Relaxed point defects in La3Cu3Bi4 (I-43d)

Each is one defect in a periodic cell, named by the atoms that it adds and removes. Nearby atoms may have rearranged, and its site needn't be the most stable one. Unless it was free, the lattice is the bulk crystal's, which may come from another functional.

One interstitial C atom (Bi24CCu18La18, charge -1, atomic moments summing to 0.7 μB), loosely relaxed in r2SCAN+rVV10:
61
Lattice="0 -10.0244 0 0 0 10.0244 -15.0366 -5.0122 5.0122" pbc="T T T"
Bi -0.741 -5.807 0.902
Bi -3.294 -1.683 1.746
La -6.305 -10.013 2.533
Cu -1.233 -9.984 2.568
La -3.745 -4.994 2.636
Bi -6.708 -6.672 3.327
Bi -3.326 -8.339 3.413
La -10.026 -7.485 3.707
La -0.022 -7.487 3.842
Cu -4.989 -2.438 3.77
Bi -9.269 -10.775 4.186
Bi -10.886 -4.166 4.16
Bi -0.835 -4.172 4.265
La -7.622 -3.616 4.889
La -12.541 -11.221 5.027
Cu -7.5 -8.724 5.012
Cu -12.509 -6.241 5.004
Cu -2.534 -6.254 5.105
La -2.519 -1.201 5.06
Bi -4.239 -4.119 5.816
Bi -14.209 -14.198 5.858
Bi -5.846 -10.793 5.875
Cu -10.078 -12.468 6.233
La -14.991 -7.469 6.331
La -5.141 -7.387 6.524
Bi -8.479 -6.649 6.596
Bi -11.727 -8.304 6.718
Bi -1.747 -8.308 6.773
Cu -6.557 -4.676 7.226
La -8.809 -9.95 7.501
La -11.331 -4.973 7.52
Cu -3.801 -10.083 7.597
Cu -13.788 -9.982 7.576
La -1.211 -5.003 7.568
Bi -8.47 -3.216 8.275
Bi -11.765 -11.677 8.354
C -5.646 -5.836 8.373
Bi -1.714 -1.715 8.363
Cu -9.999 -7.463 8.771
La -5.014 -2.754 8.796
Bi -5.814 -9.303 9.267
Bi -14.24 -5.807 9.272
Bi -3.779 -5.952 9.523
La -7.384 -6.273 9.89
Cu -12.518 -13.763 10.05
Cu -7.495 -11.303 10.001
La -12.516 -8.733 10.039
La -2.465 -8.878 10.095
Cu -2.386 -3.711 10.151
Bi -9.212 -9.204 10.823
Bi -10.82 -5.798 10.815
La -10.035 -12.512 11.259
Cu -15.021 -7.516 11.316
Cu -4.961 -7.597 11.382
Bi -13.348 -11.69 11.741
Bi -6.702 -3.304 11.684
Cu -11.299 -9.988 12.505
La -13.822 -4.979 12.544
Cu -8.758 -5.029 12.479
Bi -13.35 -8.303 13.364
Cu -15.016 -12.52 13.827

One interstitial C atom (Bi24CCu18La18, charge +1, atomic moments summing to 0.7 μB), relaxed in r2SCAN+rVV10:
61
Lattice="0 -10.0244 0 0 0 10.0244 -15.0366 -5.0122 5.0122" pbc="T T T"
Bi -0.795 -5.832 0.823
Bi -3.288 -1.687 1.713
La -6.268 -10.015 2.484
Cu -1.239 -9.995 2.516
La -3.728 -5.007 2.535
Bi -3.315 -8.331 3.344
Bi -6.689 -6.719 3.323
La -10.01 -7.545 3.749
Cu -4.971 -2.49 3.761
Bi -9.208 -10.866 4.163
Bi -10.854 -4.217 4.19
Bi -0.823 -4.183 4.192
La -12.527 -11.273 4.992
Cu -7.485 -8.786 5.008
Cu -12.498 -6.282 4.988
Cu -2.485 -6.242 5.018
La -7.508 -3.769 5.026
La -2.491 -1.23 5.027
Bi -14.209 -14.223 5.823
Bi -5.822 -10.83 5.822
Bi -4.208 -4.189 5.85
Cu -10.039 -12.533 6.21
La -15 -7.509 6.281
La -5.023 -7.499 6.256
Bi -11.726 -8.344 6.674
Bi -1.718 -8.27 6.736
Bi -8.333 -6.688 6.719
Cu -13.773 -10.042 7.538
La -8.802 -10.006 7.488
Cu -3.762 -9.969 7.52
La -11.32 -5.03 7.517
La -1.205 -4.978 7.513
Cu -6.326 -4.917 7.605
Bi -11.709 -11.738 8.328
Bi -8.455 -3.27 8.305
Bi -1.66 -1.673 8.323
La -15.025 -12.519 8.782
Cu -10.058 -7.528 8.753
La -4.943 -2.434 8.773
Bi -5.839 -9.202 9.205
Bi -14.238 -5.821 9.22
Bi -4.131 -5.798 9.323
C -6.056 -4.485 9.627
Cu -12.524 -13.802 10.03
Cu -7.537 -11.279 9.988
La -12.531 -8.777 10.017
Cu -2.392 -3.728 10.047
La -2.47 -8.831 10.053
La -7.583 -6.372 10.06
Bi -9.259 -9.267 10.822
Bi -10.865 -5.854 10.854
La -10.077 -12.562 11.272
Cu -4.957 -7.572 11.296
Cu -15.008 -7.517 11.259
Bi -13.353 -11.71 11.714
Bi -6.769 -3.313 11.655
Cu -11.302 -10.018 12.503
La -13.805 -5.005 12.53
Cu -8.783 -5.051 12.555
Bi -13.355 -8.33 13.339
Cu -15.013 -12.517 13.799
